Relaxed structures from a DFT study of H2O adsorbed on Mo(110) precovered with 2.7 CH2CHCH2 per nm²

They can include metastable forms and reference structures, such as a clean host or a free molecule. Learned potentials proposed many of the starting structures, and made any amorphous part.

A slab (C9H17Mo64O), relaxed in rev-vdW-DF2 with the first 32 atoms held:
91
Lattice="10.9074 0 0 -3.6358 10.2836 0 0 0 22.5" pbc="T T F"
Mo 0 0 6
Mo 2.727 0 6
Mo 5.454 0 6
Mo 8.181 0 6
Mo -0.909 2.571 6
Mo 1.818 2.571 6
Mo 4.545 2.571 6
Mo 7.272 2.571 6
Mo -1.818 5.142 6
Mo 0.909 5.142 6
Mo 3.636 5.142 6
Mo 6.363 5.142 6
Mo -2.727 7.713 6
Mo 0 7.713 6
Mo 2.727 7.713 6
Mo 5.454 7.713 6
Mo 0.909 1.285 8.226
Mo 3.636 1.285 8.226
Mo 6.363 1.285 8.226
Mo 9.089 1.285 8.226
Mo 0 3.856 8.226
Mo 2.727 3.856 8.226
Mo 5.454 3.856 8.226
Mo 8.181 3.856 8.226
Mo -0.909 6.427 8.226
Mo 1.818 6.427 8.226
Mo 4.545 6.427 8.226
Mo 7.272 6.427 8.226
Mo -1.818 8.998 8.226
Mo 0.909 8.998 8.226
Mo 3.636 8.998 8.226
Mo 6.363 8.998 8.226
Mo 6.368 5.136 10.438
Mo 0.905 5.152 10.442
Mo 0.013 0.009 10.462
Mo 5.443 0.015 10.465
Mo 1.821 2.567 10.486
Mo 4.555 2.577 10.468
Mo 7.272 2.574 10.475
Mo 9.983 2.563 10.467
Mo -1.815 5.133 10.461
Mo 3.629 5.134 10.463
Mo -2.725 7.728 10.467
Mo 0.015 7.71 10.483
Mo 2.731 7.702 10.47
Mo 5.457 7.696 10.451
Mo -0.897 10.269 10.451
Mo 4.542 10.274 10.455
Mo 0.941 1.228 12.6
Mo 6.413 1.222 12.64
Mo 9.094 1.317 12.646
Mo 2.708 3.909 12.587
Mo 5.458 3.862 12.646
Mo 8.134 3.95 12.641
Mo -0.88 6.386 12.595
Mo 7.318 6.432 12.613
Mo 4.576 6.468 12.627
Mo -1.819 8.97 12.644
Mo 0.91 9.015 12.603
Mo 3.626 9.021 12.588
Mo 3.636 1.327 12.741
Mo 0.008 3.807 12.714
Mo 1.842 6.406 12.678
Mo 6.352 8.994 12.695
C -0.341 2.137 14.383
C 3.977 3.049 14.385
C 4.905 8.145 14.368
C -1.269 4.44 14.517
C 7.387 7.999 14.486
C 4.938 0.762 14.553
H 9.542 1.676 14.648
H 4.994 3.532 14.644
H 4.796 7.027 14.64
H 5.982 1.188 14.721
H 8.593 4.029 14.712
H 7.322 6.877 14.688
H 0.449 1.459 14.803
H 3.182 3.717 14.806
H 4.025 8.706 14.792
C 6.171 8.73 14.832
C 3.856 1.674 14.88
C -0.193 3.518 14.857
H 0.836 7.114 14.939
H -1.201 5.443 14.981
H -2.589 8.382 14.951
H 1.248 10.05 15.025
O 1.654 6.562 15.051
H 2.348 7.21 15.29
H 3.078 1.406 15.598
H 0.594 3.793 15.563
H 6.176 9.546 15.56

A slab (C9H17Mo64O), relaxed in rev-vdW-DF2 with the first 32 atoms held:
91
Lattice="10.9074 0 0 -3.6358 10.2836 0 0 0 22.5" pbc="T T F"
Mo 0 0 6
Mo 2.727 0 6
Mo 5.454 0 6
Mo 8.181 0 6
Mo -0.909 2.571 6
Mo 1.818 2.571 6
Mo 4.545 2.571 6
Mo 7.272 2.571 6
Mo -1.818 5.142 6
Mo 0.909 5.142 6
Mo 3.636 5.142 6
Mo 6.363 5.142 6
Mo -2.727 7.713 6
Mo 0 7.713 6
Mo 2.727 7.713 6
Mo 5.454 7.713 6
Mo 0.909 1.285 8.226
Mo 3.636 1.285 8.226
Mo 6.363 1.285 8.226
Mo 9.089 1.285 8.226
Mo 0 3.856 8.226
Mo 2.727 3.856 8.226
Mo 5.454 3.856 8.226
Mo 8.181 3.856 8.226
Mo -0.909 6.427 8.226
Mo 1.818 6.427 8.226
Mo 4.545 6.427 8.226
Mo 7.272 6.427 8.226
Mo -1.818 8.998 8.226
Mo 0.909 8.998 8.226
Mo 3.636 8.998 8.226
Mo 6.363 8.998 8.226
Mo 1.804 2.571 10.449
Mo 7.269 2.566 10.446
Mo 8.16 0.004 10.466
Mo 4.559 2.559 10.479
Mo 9.986 2.561 10.459
Mo -1.805 5.141 10.468
Mo 3.639 5.129 10.466
Mo 6.359 5.14 10.463
Mo 0.914 5.159 10.461
Mo -2.715 7.714 10.465
Mo -0.018 7.715 10.458
Mo 2.725 7.701 10.49
Mo 5.463 7.72 10.452
Mo -3.624 10.281 10.464
Mo -0.893 10.279 10.457
Mo 1.827 10.276 10.469
Mo 0.983 1.262 12.593
Mo 3.598 1.335 12.594
Mo 9.129 1.306 12.618
Mo 2.763 3.901 12.634
Mo 5.569 3.864 12.642
Mo 8.173 3.898 12.608
Mo -0.939 6.394 12.619
Mo 7.214 6.438 12.629
Mo 1.769 6.463 12.61
Mo 0.918 9.02 12.617
Mo 6.38 8.972 12.582
Mo 0.016 3.829 12.696
Mo 4.505 6.447 12.739
Mo -1.855 9.005 12.671
Mo 3.731 9.012 12.65
Mo 6.36 1.265 12.763
C 4.785 0.393 14.363
C -0.244 2.199 14.389
C 3.056 5.539 14.393
C -1.255 4.473 14.483
C 5.54 5.434 14.522
C 7.216 0.11 14.636
H 9.659 1.728 14.647
H 2.968 4.415 14.639
H 1.019 9.547 14.593
H 8.622 4.034 14.693
H 5.5 4.308 14.704
H 3.406 9.271 14.725
H 3.889 0.924 14.783
H 0.564 1.555 14.82
C -0.14 3.595 14.832
H 2.156 6.054 14.822
C 6.04 0.895 14.916
H -1.207 5.489 14.929
C 4.308 6.132 14.875
H 6.461 5.829 14.994
O -1.734 8.834 15.037
H -2.508 8.222 15.055
H -0.949 8.237 15.068
H 8.128 0.384 15.174
H 0.632 3.902 15.542
H 6.048 1.715 15.637
H 4.299 6.947 15.603

A slab (C9H17Mo64O), relaxed in rev-vdW-DF2 with the first 32 atoms held:
91
Lattice="10.9074 0 0 -3.6358 10.2836 0 0 0 22.5" pbc="T T F"
Mo 0 0 6
Mo 2.727 0 6
Mo 5.454 0 6
Mo 8.181 0 6
Mo -0.909 2.571 6
Mo 1.818 2.571 6
Mo 4.545 2.571 6
Mo 7.272 2.571 6
Mo -1.818 5.142 6
Mo 0.909 5.142 6
Mo 3.636 5.142 6
Mo 6.363 5.142 6
Mo -2.727 7.713 6
Mo 0 7.713 6
Mo 2.727 7.713 6
Mo 5.454 7.713 6
Mo 0.909 1.285 8.226
Mo 3.636 1.285 8.226
Mo 6.363 1.285 8.226
Mo 9.089 1.285 8.226
Mo 0 3.856 8.226
Mo 2.727 3.856 8.226
Mo 5.454 3.856 8.226
Mo 8.181 3.856 8.226
Mo -0.909 6.427 8.226
Mo 1.818 6.427 8.226
Mo 4.545 6.427 8.226
Mo 7.272 6.427 8.226
Mo -1.818 8.998 8.226
Mo 0.909 8.998 8.226
Mo 3.636 8.998 8.226
Mo 6.363 8.998 8.226
Mo -0.911 2.586 10.449
Mo 4.553 2.564 10.441
Mo 3.638 5.122 10.45
Mo -2.716 7.698 10.45
Mo 2.738 0.004 10.466
Mo 5.455 0.002 10.476
Mo 1.822 2.554 10.46
Mo 7.276 2.565 10.47
Mo -1.815 5.148 10.477
Mo 0.911 5.131 10.469
Mo 6.362 5.157 10.469
Mo -0.014 7.723 10.47
Mo 2.722 7.704 10.452
Mo 5.465 7.722 10.456
Mo -3.632 10.282 10.486
Mo 4.53 10.278 10.467
Mo 0.884 1.346 12.603
Mo 8.232 3.818 12.616
Mo 0.013 3.857 12.611
Mo 2.751 3.887 12.636
Mo 5.501 3.859 12.618
Mo -0.899 6.417 12.626
Mo 1.808 6.439 12.591
Mo 7.258 6.399 12.631
Mo 0.964 8.925 12.64
Mo 6.389 8.945 12.596
Mo 3.64 9.029 12.644
Mo 9.104 1.242 12.725
Mo 3.634 1.281 12.65
Mo 6.315 1.38 12.651
Mo 4.523 6.428 12.687
Mo -1.822 9.03 12.722
C 2.157 0.42 14.374
C 3.098 5.578 14.38
C 5.107 9.842 14.385
C 7.821 1.864 14.526
C 5.594 5.463 14.461
C -0.537 8.409 14.522
H 3.184 0.878 14.635
H 2.993 4.46 14.64
H 4.079 9.387 14.646
H 6.781 1.442 14.72
H 5.561 4.349 14.69
H 0.507 8.831 14.707
H 1.372 1.1 14.8
H 2.216 6.107 14.824
C 4.367 6.172 14.825
H 5.891 9.162 14.809
C 8.89 0.936 14.865
H 6.522 5.871 14.918
C -1.612 9.329 14.863
H 7.883 2.857 15.007
H -0.596 7.41 14.992
H 4.657 2.385 15.25
H 4.371 6.992 15.548
H 9.67 1.2 15.583
H -2.391 9.061 15.579
O 4.847 2.445 16.214
H 4.022 2.781 16.603

A slab (C9H17Mo64O), relaxed in rev-vdW-DF2 with the first 32 atoms held:
91
Lattice="10.9074 0 0 -3.6358 10.2836 0 0 0 22.5" pbc="T T F"
Mo 0 0 6
Mo 2.727 0 6
Mo 5.454 0 6
Mo 8.181 0 6
Mo -0.909 2.571 6
Mo 1.818 2.571 6
Mo 4.545 2.571 6
Mo 7.272 2.571 6
Mo -1.818 5.142 6
Mo 0.909 5.142 6
Mo 3.636 5.142 6
Mo 6.363 5.142 6
Mo -2.727 7.713 6
Mo 0 7.713 6
Mo 2.727 7.713 6
Mo 5.454 7.713 6
Mo 0.909 1.285 8.226
Mo 3.636 1.285 8.226
Mo 6.363 1.285 8.226
Mo 9.089 1.285 8.226
Mo 0 3.856 8.226
Mo 2.727 3.856 8.226
Mo 5.454 3.856 8.226
Mo 8.181 3.856 8.226
Mo -0.909 6.427 8.226
Mo 1.818 6.427 8.226
Mo 4.545 6.427 8.226
Mo 7.272 6.427 8.226
Mo -1.818 8.998 8.226
Mo 0.909 8.998 8.226
Mo 3.636 8.998 8.226
Mo 6.363 8.998 8.226
Mo 0.003 0.012 10.449
Mo 0.91 5.158 10.444
Mo -0.907 10.263 10.448
Mo 5.43 0.015 10.485
Mo 1.826 2.565 10.485
Mo 4.554 2.595 10.459
Mo 7.266 2.575 10.471
Mo 9.978 2.566 10.453
Mo -1.817 5.137 10.469
Mo 3.62 5.14 10.472
Mo 6.35 5.14 10.458
Mo -2.731 7.731 10.474
Mo 0.015 7.709 10.474
Mo 2.729 7.713 10.476
Mo 5.454 7.706 10.454
Mo 4.548 10.266 10.452
Mo 0.927 1.253 12.586
Mo 6.428 1.296 12.602
Mo 9.105 1.335 12.639
Mo 2.705 3.877 12.596
Mo 8.141 3.971 12.636
Mo -0.881 6.392 12.604
Mo 7.318 6.434 12.62
Mo 4.569 6.458 12.63
Mo -1.838 8.975 12.606
Mo 3.592 9.054 12.609
Mo 3.587 1.302 12.741
Mo 0.013 3.815 12.697
Mo 5.412 3.863 12.659
Mo 1.784 6.427 12.674
Mo 0.954 9.02 12.656
Mo 6.33 9 12.707
C 5.192 2.019 14.395
C -0.332 2.17 14.378
C 4.889 8.159 14.372
C -1.235 4.483 14.497
C 7.361 7.996 14.506
H 6.152 1.428 14.649
H 9.55 1.716 14.645
H 4.792 7.034 14.625
C 0.203 10.196 14.601
H 8.624 4.088 14.708
H 7.281 6.875 14.698
H 1.168 9.594 14.716
H 0.459 1.489 14.793
H 5.302 3.043 14.834
C -0.167 3.551 14.844
H 4.002 8.702 14.801
C 6.151 8.733 14.849
C 3.989 1.331 14.89
H -1.146 5.49 14.954
O 1.907 6.309 15.036
H -2.617 8.365 14.976
H 2.784 5.861 15.092
H -0.627 9.715 15.135
H 2.074 7.254 15.239
H 3.34 1.821 15.619
H 0.616 3.819 15.557
H 6.158 9.557 15.567
